Relaxed structures from a DFT study of Au on C's site in C (Fd-3m)

They can include metastable forms and reference structures, such as a clean host or a free molecule. Learned potentials proposed many of the starting structures, and made any amorphous part.

A periodic cell (AuC255, charge +1), relaxed in r2SCAN:
256
Lattice="-7.1201 7.1201 7.1201 7.1201 -7.1201 7.1201 7.1201 7.1201 -7.1201" pbc="T T T"
C 7.112 5.346 -5.341
C 5.338 7.121 -5.339
C 6.226 4.452 -4.45
C 4.451 6.232 -4.448
C 3.566 3.562 -3.558
C 7.113 3.562 -3.561
C 5.34 5.342 -3.559
C 3.567 7.127 -3.558
C 2.682 2.674 -2.667
C 9.765 2.672 -2.673
C 4.454 4.452 -2.669
C 8.001 4.455 -2.673
C 2.686 6.246 -2.668
C 6.228 6.232 -2.671
C 4.453 8.013 -2.67
C 2.672 9.788 -2.671
C 3.565 1.781 -1.779
C 7.114 1.778 -1.779
C 1.804 3.574 -1.771
C 5.341 3.556 -1.783
C 8.891 3.561 -1.78
C 3.568 5.346 -1.778
C 7.118 5.338 -1.784
C 1.786 7.128 -1.778
C 5.341 7.121 -1.78
C 3.561 8.901 -1.78
C 10.63 1.759 -1.747
C 2.677 0.893 -0.888
C 6.226 0.89 -0.889
C 9.747 0.878 -0.854
C 0.932 2.681 -0.854
C 4.453 2.67 -0.889
C 8.003 2.666 -0.888
C 6.23 4.44 -0.898
C 2.684 4.458 -0.883
C 0.898 6.244 -0.883
C 4.455 6.23 -0.89
C 2.67 8.015 -0.89
C 3.56 0.006 -0.003
C 7.113 0 0.004
C 10.669 -0.011 0.016
C 1.798 1.783 0.016
C 5.34 1.78 0.001
C 8.881 1.776 0.016
C 0.01 3.57 0.016
C 3.566 3.559 0.004
C 7.119 3.553 -0.003
C 1.785 5.345 0.005
C 5.343 5.321 -0.015
C -0.001 7.126 0.004
C 3.562 7.122 0.003
C 1.761 8.903 -0.015
C 2.662 -0.876 0.884
C 6.226 -0.883 0.889
C 9.784 -0.896 0.9
C 13.345 -0.89 0.891
C 0.889 0.895 0.891
C 4.45 0.893 0.891
C 8 0.889 0.9
C 11.567 0.887 0.894
C -0.887 2.673 0.894
C 2.679 2.67 0.9
C 6.229 2.667 0.891
C 9.79 2.665 0.891
C 4.453 4.443 0.889
C 8.018 4.436 0.884
C 0.895 4.456 0.9
C -0.89 6.24 0.9
C 2.672 6.232 0.895
C 6.241 6.187 0.856
C 0.883 8.013 0.889
C 4.455 8.015 0.887
C 2.627 9.801 0.856
C 0.876 11.578 0.884
C 5.361 7.07 1.748
C 3.51 8.921 1.748
C 3.546 -1.756 1.773
C 7.121 -1.771 1.781
C 10.682 -1.782 1.785
C 1.773 0.008 1.779
C 5.338 0.005 1.78
C 8.898 0.002 1.785
C -0.001 1.781 1.781
C 3.563 1.781 1.784
C 7.116 1.779 1.784
C 10.681 1.778 1.781
C -1.779 3.559 1.781
C 1.782 3.558 1.785
C 5.341 3.554 1.78
C 8.906 3.552 1.779
C -0.003 5.342 1.785
C 3.558 5.331 1.781
C 7.134 5.315 1.773
C -1.779 7.123 1.784
C 1.771 7.119 1.781
C -0.006 8.901 1.78
C -1.782 10.676 1.784
C 1.755 10.694 1.773
C 9.799 -2.665 2.674
C 2.617 -2.617 2.665
C 6.232 -2.645 2.674
C 0.874 -0.874 2.669
C 4.445 -0.878 2.668
C 8.015 -0.881 2.674
C -0.894 0.893 2.671
C 2.667 0.894 2.67
C 6.229 0.893 2.672
C 9.792 0.891 2.672
C -2.667 2.666 2.671
C 0.888 2.668 2.672
C 4.451 2.667 2.672
C 8.012 2.666 2.67
C -0.892 4.448 2.672
C 2.665 4.441 2.674
C 6.234 4.437 2.668
C -2.666 6.228 2.67
C 0.881 6.225 2.674
C 4.448 6.205 2.674
C -0.893 8.011 2.672
C 2.645 8.008 2.674
C -2.668 9.789 2.672
C 0.877 9.794 2.668
C 3.495 -3.496 3.546
C 7.185 -3.495 3.575
C 1.753 -1.753 3.558
C 5.34 -1.763 3.561
C 8.927 -1.753 3.563
C -0.008 0.007 3.559
C 3.557 0.006 3.559
C 7.122 0.006 3.562
C -1.78 1.78 3.561
C 1.777 1.78 3.561
C 5.34 1.78 3.561
C 8.902 1.78 3.561
C -3.553 3.552 3.559
C -0.008 3.552 3.562
C 3.557 3.554 3.562
C 7.122 3.554 3.559
C -1.78 5.338 3.561
C 1.752 5.313 3.563
C 5.34 5.323 3.561
C -3.554 7.117 3.559
C -0.007 7.117 3.562
C 3.495 7.055 3.575
C -1.78 8.9 3.561
C 1.763 8.9 3.561
C 4.448 -2.645 4.447
C 2.665 -0.881 4.447
C 0.888 0.891 4.449
C 4.451 0.893 4.449
C 6.229 2.667 4.449
C -2.669 4.448 4.449
C 8.015 4.441 4.447
C -4.441 6.225 4.447
C 6.231 6.205 4.447
C -2.668 8.011 4.449
C -0.893 9.789 4.449
C 8.063 -2.617 4.456
C 6.234 -0.878 4.453
C 8.012 0.894 4.451
C -0.894 2.666 4.45
C 2.667 2.666 4.451
C 0.874 4.434 4.452
C 4.445 4.437 4.453
C -0.894 6.228 4.451
C 2.616 6.176 4.456
C 0.877 8.006 4.454
C 6.45 -4.229 4.625
C 4.228 7.789 4.625
C 3.559 -1.771 5.34
C 7.134 -1.755 5.349
C 1.782 0.002 5.337
C 5.341 0.005 5.341
C -0.001 1.778 5.34
C 3.563 1.779 5.337
C 7.116 1.781 5.337
C -1.782 3.559 5.34
C 1.773 3.552 5.342
C 5.338 3.554 5.341
C 8.898 3.558 5.337
C -3.558 5.342 5.337
C -0.008 5.333 5.342
C 3.545 5.315 5.349
C 7.121 5.331 5.34
C -5.332 7.119 5.34
C -1.782 7.123 5.337
C 1.755 7.106 5.349
C 7.17 -5.319 5.373
C 5.361 -3.51 5.373
C 5.319 7.07 5.373
C 6.224 -6.225 6.234
C 4.455 -4.456 6.234
C 2.672 -2.672 6.226
C 0.895 -0.896 6.221
C 4.453 -0.883 6.232
C -0.887 0.887 6.227
C 2.68 0.889 6.222
C 6.229 0.893 6.231
C -2.673 2.673 6.227
C 0.889 2.665 6.23
C 4.45 2.667 6.231
C 8 2.67 6.222
C -0.896 4.449 6.23
C 2.662 4.436 6.237
C 6.226 4.443 6.232
C -4.456 4.456 6.221
C -2.671 6.24 6.222
C 0.876 6.222 6.237
C 6.241 -2.628 6.266
C 4.438 6.187 6.266
C 7.118 -7.118 7.118
C 5.34 -5.34 7.123
C 3.562 -3.562 7.118
C 1.785 -1.785 7.116
C 5.343 -1.762 7.136
C 0.01 -0.011 7.105
C 3.566 0 7.117
C -1.78 1.78 7.118
C 1.798 1.776 7.105
C 5.34 1.78 7.121
C -3.571 3.57 7.106
C -0.002 3.558 7.123
C 3.56 3.553 7.124
C 7.113 3.559 7.117
C -5.346 5.345 7.116
C 1.774 5.335 7.125
C 5.336 5.321 7.136
C -1.784 5.358 7.105
C 4.455 -2.671 8.011
C 2.684 -0.898 8.004
C 0.932 0.878 7.976
C 4.453 0.89 8.011
C -0.896 2.664 8.007
C 2.677 2.666 8.009
C 6.226 2.67 8.011
C 0.887 4.448 8.015
C 4.449 4.44 8.02
C -2.682 4.492 7.976
C 3.568 -1.787 8.899
C 1.804 -0.014 8.893
C 0.05 1.759 8.868
C 3.565 1.778 8.9
C -1.801 3.61 8.868
C 1.789 3.561 8.901
C -0.669 0.669 9.616
C -2.891 2.89 9.616
C 2.686 -2.686 9.789
C 0.943 -0.943 9.785
C 2.682 0.885 9.788
C 0.915 2.672 9.794
C 1.807 -1.807 10.678
C 0.064 -0.065 10.666
Au -1.78 1.779 10.681
C 1.796 1.78 10.681
C 0.915 0.888 11.567
C 0.887 -0.888 13.346

A periodic cell (AuC255, charge +1), relaxed in HSE06:
256
Lattice="-7.0907 7.0907 7.0907 7.0907 -7.0907 7.0907 7.0907 7.0907 -7.0907" pbc="T T T"
C 7.082 5.324 -5.319
C 5.316 7.092 -5.318
C 6.2 4.434 -4.432
C 4.433 6.206 -4.43
C 3.551 3.548 -3.544
C 7.084 3.548 -3.546
C 5.318 5.32 -3.545
C 3.553 7.098 -3.544
C 2.67 2.663 -2.656
C 9.725 2.661 -2.662
C 4.435 4.434 -2.658
C 7.968 4.437 -2.662
C 2.675 6.22 -2.658
C 6.202 6.206 -2.66
C 4.435 7.98 -2.659
C 2.661 9.748 -2.66
C 3.55 1.774 -1.772
C 7.085 1.771 -1.772
C 5.319 3.542 -1.776
C 8.854 3.547 -1.772
C 1.796 3.559 -1.765
C 3.553 5.324 -1.771
C 7.088 5.316 -1.776
C 1.779 7.098 -1.771
C 5.319 7.092 -1.773
C 3.546 8.865 -1.773
C 10.585 1.753 -1.74
C 2.665 0.889 -0.885
C 6.201 0.886 -0.886
C 9.707 0.875 -0.852
C 0.928 2.67 -0.852
C 4.434 2.659 -0.886
C 7.97 2.656 -0.885
C 2.672 4.439 -0.88
C 6.204 4.422 -0.895
C 0.894 6.218 -0.88
C 4.436 6.205 -0.886
C 2.659 7.982 -0.886
C 3.546 0.006 -0.003
C 7.084 0.001 0.003
C 10.626 -0.01 0.014
C 1.791 1.775 0.016
C 5.318 1.773 0
C 8.844 1.77 0.016
C 3.551 3.544 0.003
C 7.09 3.539 -0.003
C 0.009 3.555 0.014
C 1.777 5.323 0.004
C 5.32 5.299 -0.015
C -0.001 7.097 0.003
C 3.547 7.092 0.003
C 1.754 8.866 -0.015
C 2.651 -0.873 0.88
C 6.201 -0.88 0.885
C 9.744 -0.892 0.895
C 13.29 -0.886 0.887
C 0.885 0.891 0.887
C 4.431 0.889 0.887
C 7.967 0.886 0.895
C 11.519 0.884 0.889
C -0.884 2.662 0.889
C 2.668 2.659 0.895
C 6.204 2.656 0.887
C 9.75 2.654 0.887
C 0.891 4.437 0.895
C 4.434 4.425 0.885
C 7.984 4.418 0.88
C -0.886 6.214 0.895
C 2.66 6.206 0.891
C 6.215 6.162 0.852
C 0.879 7.98 0.885
C 4.437 7.982 0.885
C 2.617 9.761 0.852
C 0.872 11.53 0.88
C 5.337 7.04 1.741
C 3.495 8.882 1.741
C 7.092 -1.763 1.773
C 10.638 -1.774 1.777
C 3.531 -1.749 1.766
C 1.766 0.008 1.772
C 5.316 0.005 1.773
C 8.861 0.002 1.777
C -0.002 1.774 1.773
C 3.548 1.774 1.777
C 7.087 1.771 1.777
C 10.637 1.771 1.773
C -1.772 3.544 1.773
C 1.774 3.543 1.777
C 5.319 3.54 1.773
C 8.869 3.537 1.772
C -0.003 5.319 1.777
C 3.543 5.309 1.773
C 7.104 5.294 1.766
C -1.772 7.094 1.777
C 1.763 7.089 1.773
C -0.006 8.864 1.773
C -1.774 10.632 1.777
C 1.748 10.65 1.766
C 9.758 -2.654 2.662
C 2.605 -2.606 2.654
C 6.206 -2.635 2.663
C 0.87 -0.87 2.658
C 4.427 -0.875 2.657
C 7.982 -0.878 2.662
C -0.89 0.89 2.659
C 2.656 0.89 2.659
C 6.203 0.889 2.661
C 9.751 0.888 2.66
C -2.656 2.655 2.659
C 0.884 2.657 2.66
C 4.432 2.656 2.661
C 7.979 2.655 2.659
C -0.888 4.429 2.66
C 2.653 4.423 2.662
C 6.208 4.42 2.657
C -2.656 6.202 2.659
C 0.877 6.199 2.662
C 4.429 6.18 2.663
C -0.889 7.978 2.661
C 2.634 7.975 2.663
C -2.657 9.749 2.661
C 0.874 9.754 2.657
C 3.479 -3.479 3.534
C 5.318 -1.756 3.546
C 1.745 -1.745 3.544
C 8.891 -1.745 3.547
C -0.008 0.008 3.545
C 3.542 0.006 3.545
C 7.093 0.006 3.547
C -1.773 1.773 3.546
C 1.77 1.773 3.546
C 5.318 1.773 3.546
C 8.865 1.773 3.546
C -3.538 3.537 3.545
C -0.008 3.537 3.547
C 3.542 3.539 3.547
C 7.093 3.539 3.545
C -1.773 5.316 3.546
C 1.745 5.29 3.547
C 5.318 5.301 3.546
C -3.54 7.088 3.545
C -0.007 7.088 3.547
C -1.773 8.863 3.546
C 1.756 8.863 3.546
C 7.156 -3.479 3.557
C 3.479 7.024 3.557
C 4.429 -2.635 4.429
C 8.03 -2.606 4.438
C 2.654 -0.878 4.429
C 6.208 -0.875 4.435
C 0.884 0.888 4.431
C 4.432 0.889 4.43
C 7.979 0.89 4.432
C -0.89 2.655 4.432
C 2.656 2.655 4.432
C 6.203 2.656 4.43
C -2.658 4.429 4.431
C 0.87 4.416 4.433
C 4.427 4.42 4.435
C 7.982 4.423 4.429
C -4.423 6.199 4.429
C -0.891 6.202 4.432
C 2.605 6.151 4.438
C 6.206 6.18 4.429
C -2.657 7.978 4.43
C 0.874 7.973 4.435
C -0.889 9.749 4.43
C 6.425 -4.211 4.605
C 4.21 7.756 4.605
C 3.543 -1.763 5.319
C 7.104 -1.749 5.326
C 1.774 0.002 5.315
C 5.319 0.005 5.319
C -0.002 1.771 5.318
C 3.548 1.771 5.314
C 7.087 1.774 5.314
C -1.774 3.544 5.318
C 1.766 3.537 5.32
C 5.316 3.54 5.319
C 8.861 3.543 5.315
C -3.543 5.32 5.315
C -0.008 5.311 5.32
C 3.531 5.294 5.326
C 7.092 5.309 5.319
C -5.309 7.089 5.319
C -1.774 7.094 5.314
C 1.748 7.077 5.326
C 7.141 -5.299 5.35
C 5.337 -3.495 5.351
C 5.299 7.04 5.351
C 6.198 -6.199 6.206
C 4.437 -4.437 6.206
C 2.66 -2.661 6.2
C 6.215 -2.617 6.239
C 0.891 -0.892 6.196
C 4.434 -0.88 6.206
C -0.884 0.883 6.202
C 2.668 0.886 6.196
C 6.204 0.889 6.205
C -2.662 2.662 6.202
C 0.885 2.654 6.204
C 4.431 2.656 6.205
C 7.967 2.659 6.196
C -4.438 4.437 6.196
C -0.892 4.431 6.204
C 2.651 4.418 6.211
C 6.201 4.425 6.206
C -2.66 6.214 6.196
C 0.872 6.196 6.211
C 4.42 6.162 6.239
C 7.088 -7.089 7.088
C 5.318 -5.318 7.093
C 3.547 -3.547 7.088
C 1.777 -1.778 7.087
C 5.32 -1.754 7.106
C 0.009 -0.01 7.077
C 3.551 0.001 7.088
C -1.773 1.773 7.089
C 1.791 1.77 7.076
C 5.318 1.773 7.091
C -0.002 3.543 7.094
C 3.546 3.539 7.094
C 7.084 3.544 7.088
C -3.556 3.555 7.077
C -5.323 5.323 7.087
C -1.776 5.337 7.076
C 1.767 5.313 7.095
C 5.315 5.299 7.106
C 0.928 0.875 7.943
C -2.671 4.473 7.943
C 4.436 -2.66 7.978
C 2.672 -0.894 7.971
C 4.434 0.886 7.977
C -0.892 2.653 7.975
C 2.665 2.656 7.976
C 6.201 2.659 7.977
C 0.884 4.43 7.982
C 4.431 4.422 7.986
C 0.05 1.753 8.831
C -1.792 3.596 8.831
C 3.553 -1.779 8.862
C 1.796 -0.014 8.856
C 3.55 1.771 8.863
C 1.782 3.547 8.863
C -0.665 0.665 9.577
C -2.881 2.88 9.577
C 2.675 -2.675 9.749
C 0.939 -0.94 9.744
C 2.67 0.882 9.747
C 0.91 2.661 9.753
C 1.8 -1.8 10.635
C 0.066 -0.066 10.624
Au -1.773 1.772 10.636
C 1.789 1.773 10.636
C 0.91 0.884 11.519
C 0.884 -0.885 13.291

A periodic cell (AuC255, charge +1, net moment 2 μB), relaxed in HSE06:
256
Lattice="-7.0907 7.0907 7.0907 7.0907 -7.0907 7.0907 7.0907 7.0907 -7.0907" pbc="T T T"
C 6.201 6.201 -6.197
C 7.085 5.321 -5.317
C 5.317 7.089 -5.314
C 6.202 4.431 -4.43
C 4.433 6.204 -4.429
C 3.55 3.546 -3.543
C 7.087 3.546 -3.546
C 5.319 5.318 -3.544
C 3.552 7.097 -3.544
C 2.669 2.664 -2.654
C 4.435 4.433 -2.658
C 7.973 4.433 -2.662
C 2.673 6.219 -2.658
C 6.204 6.205 -2.661
C 4.434 7.98 -2.661
C 3.55 1.775 -1.771
C 7.087 1.772 -1.772
C 5.319 3.543 -1.775
C 8.861 3.544 -1.774
C 1.797 3.557 -1.76
C 3.552 5.323 -1.772
C 7.09 5.315 -1.776
C 1.776 7.097 -1.774
C 5.319 7.091 -1.776
C 3.544 8.865 -1.778
C 10.591 1.748 -1.728
C 2.666 0.891 -0.883
C 6.202 0.888 -0.887
C 4.435 2.66 -0.885
C 7.973 2.656 -0.885
C 2.673 4.439 -0.879
C 6.206 4.424 -0.893
C 0.893 6.217 -0.88
C 4.435 6.204 -0.89
C 2.655 7.982 -0.893
C 9.71 0.873 -0.847
C 0.937 2.666 -0.837
C 0.001 -0.001 0.007
C 3.547 0.006 -0.004
C 7.085 0.001 0.003
C 10.627 -0.014 0.021
C 1.798 1.775 0.025
C 5.319 1.773 0
C 8.845 1.769 0.018
C 3.552 3.546 0.005
C 7.09 3.542 -0.002
C 0.013 3.554 0.021
C 1.777 5.322 0.005
C 5.319 5.305 -0.013
C -0.002 7.096 0.003
C 3.544 7.091 -0.006
C 1.747 8.866 -0.026
C 2.609 9.757 0.835
C 2.652 -0.874 0.879
C 6.201 -0.88 0.883
C 9.743 -0.894 0.899
C 0.889 0.889 0.893
C 4.433 0.889 0.887
C 7.967 0.886 0.896
C 11.52 0.882 0.895
C -0.883 2.661 0.895
C 2.673 2.659 0.901
C 6.204 2.657 0.887
C 9.748 2.656 0.89
C 0.893 4.438 0.899
C 4.435 4.428 0.887
C 7.982 4.423 0.881
C -0.886 6.214 0.896
C 2.66 6.207 0.889
C 6.212 6.174 0.856
C 0.879 7.98 0.883
C 4.427 7.983 0.868
C 0.874 11.528 0.879
C 5.322 7.058 1.74
C 3.487 8.882 1.709
C 3.536 -1.752 1.759
C 7.091 -1.766 1.772
C 10.637 -1.777 1.779
C 1.769 0.005 1.774
C 5.317 0.004 1.772
C 8.86 0.001 1.778
C 0.001 1.773 1.777
C 3.552 1.774 1.779
C 7.086 1.772 1.777
C 10.635 1.772 1.776
C -1.772 3.546 1.776
C 1.776 3.544 1.779
C 5.319 3.542 1.773
C 8.865 3.542 1.773
C -0.002 5.321 1.778
C 3.544 5.312 1.773
C 7.097 5.304 1.766
C -1.773 7.095 1.777
C 1.766 7.09 1.772
C -0.005 8.864 1.772
C -1.774 10.629 1.779
C 1.751 10.645 1.759
C 2.619 -2.62 2.645
C 9.756 -2.656 2.664
C 6.204 -2.642 2.659
C 0.876 -0.876 2.659
C 4.429 -0.878 2.655
C 7.98 -0.88 2.662
C -0.889 0.888 2.661
C 2.659 0.888 2.66
C 6.202 0.888 2.661
C 9.75 0.888 2.661
C -2.659 2.658 2.66
C 0.886 2.657 2.662
C 4.434 2.657 2.662
C 7.976 2.657 2.659
C -0.888 4.431 2.661
C 2.655 4.424 2.664
C 6.205 4.424 2.658
C -2.658 6.205 2.659
C 0.879 6.201 2.662
C 4.427 6.186 2.665
C -0.889 7.979 2.661
C 2.642 7.977 2.659
C -2.657 9.747 2.662
C 0.878 9.752 2.655
C 3.501 -3.501 3.521
C 1.754 -1.755 3.542
C 5.32 -1.762 3.543
C 8.889 -1.748 3.548
C -0.005 0.004 3.545
C 3.545 0.003 3.545
C 7.091 0.004 3.546
C -1.774 1.773 3.545
C 1.772 1.772 3.546
C 5.317 1.772 3.546
C 8.863 1.773 3.545
C -3.543 3.543 3.544
C -0.007 3.539 3.546
C 3.544 3.54 3.548
C 7.09 3.542 3.544
C -1.774 5.318 3.545
C 1.747 5.292 3.548
C 5.316 5.305 3.547
C -3.543 7.091 3.544
C -0.005 7.09 3.546
C -1.773 8.864 3.546
C 1.761 8.861 3.543
C 7.154 -3.488 3.564
C 3.487 7.027 3.564
C 4.438 -2.646 4.425
C 8.028 -2.61 4.439
C 2.657 -0.883 4.428
C 6.208 -0.878 4.434
C 0.886 0.886 4.43
C 4.432 0.887 4.431
C 7.976 0.889 4.43
C -0.89 2.656 4.43
C 2.657 2.655 4.433
C 6.201 2.657 4.429
C 9.748 2.66 4.428
C -2.66 4.433 4.428
C 0.872 4.417 4.432
C 4.427 4.421 4.436
C 7.976 4.428 4.428
C -4.428 6.204 4.428
C -0.89 6.204 4.43
C 2.609 6.153 4.439
C 6.198 6.186 4.436
C -2.657 7.98 4.429
C 0.878 7.973 4.434
C -0.888 9.749 4.431
C 2.645 9.743 4.425
C 6.451 -4.226 4.637
C 4.226 7.73 4.637
C 3.546 -1.77 5.317
C 7.104 -1.751 5.327
C 1.775 0 5.314
C 5.318 0.003 5.318
C -0.001 1.771 5.315
C 3.547 1.771 5.316
C 7.084 1.774 5.311
C -1.775 3.546 5.313
C 1.767 3.538 5.318
C 5.315 3.54 5.319
C 8.858 3.546 5.311
C -3.546 5.323 5.311
C -0.007 5.314 5.317
C 3.533 5.293 5.33
C 7.09 5.312 5.319
C -5.312 7.091 5.319
C -1.774 7.097 5.311
C 1.751 7.077 5.327
C 7.154 -5.3 5.376
C 5.342 -3.501 5.362
C 5.299 7.027 5.376
C 6.204 -6.205 6.221
C 4.438 -4.438 6.218
C 2.662 -2.663 6.201
C 6.218 -2.62 6.244
C 0.891 -0.892 6.196
C 4.435 -0.883 6.206
C -0.885 0.885 6.197
C 2.666 0.885 6.197
C 6.203 0.888 6.204
C -2.664 2.664 6.194
C 0.886 2.655 6.2
C 4.431 2.655 6.206
C 7.962 2.659 6.19
C -4.44 4.439 6.19
C -0.891 4.435 6.197
C 2.651 4.417 6.212
C 6.199 4.424 6.208
C -2.66 6.219 6.19
C 0.874 6.197 6.211
C 4.424 6.153 6.254
C 5.32 -5.321 7.102
C 3.546 -3.547 7.093
C 1.776 -1.777 7.087
C 5.321 -1.755 7.109
C 0.006 -0.007 7.077
C 3.549 0 7.088
C -1.775 1.774 7.078
C 1.785 1.771 7.078
C 5.317 1.772 7.091
C -0.001 3.546 7.085
C 3.545 3.538 7.096
C 7.084 3.544 7.087
C -3.558 3.557 7.066
C -5.323 5.322 7.086
C -1.776 5.343 7.065
C 1.768 5.313 7.095
C 5.315 5.292 7.116
C 0.917 0.878 7.946
C -2.667 4.481 7.926
C 4.435 -2.658 7.981
C 2.667 -0.892 7.972
C 4.433 0.886 7.977
C -0.893 2.663 7.958
C 2.663 2.655 7.977
C 6.201 2.657 7.977
C 0.883 4.43 7.98
C 4.431 4.417 7.992
C 0.032 1.768 8.831
C -1.791 3.603 8.8
C 3.549 -1.775 8.864
C 1.786 -0.007 8.857
C 3.548 1.771 8.864
C 1.778 3.546 8.864
C -2.865 2.864 9.503
C -0.726 0.726 9.589
C 2.666 -2.666 9.748
C 0.917 -0.917 9.742
C 2.666 0.885 9.748
C 0.905 2.663 9.756
C 1.785 -1.786 10.635
C 0.032 -0.033 10.632
C 1.785 1.774 10.638
Au -1.816 1.816 10.679
C 0.905 0.892 11.526
C 0.883 -0.884 13.293
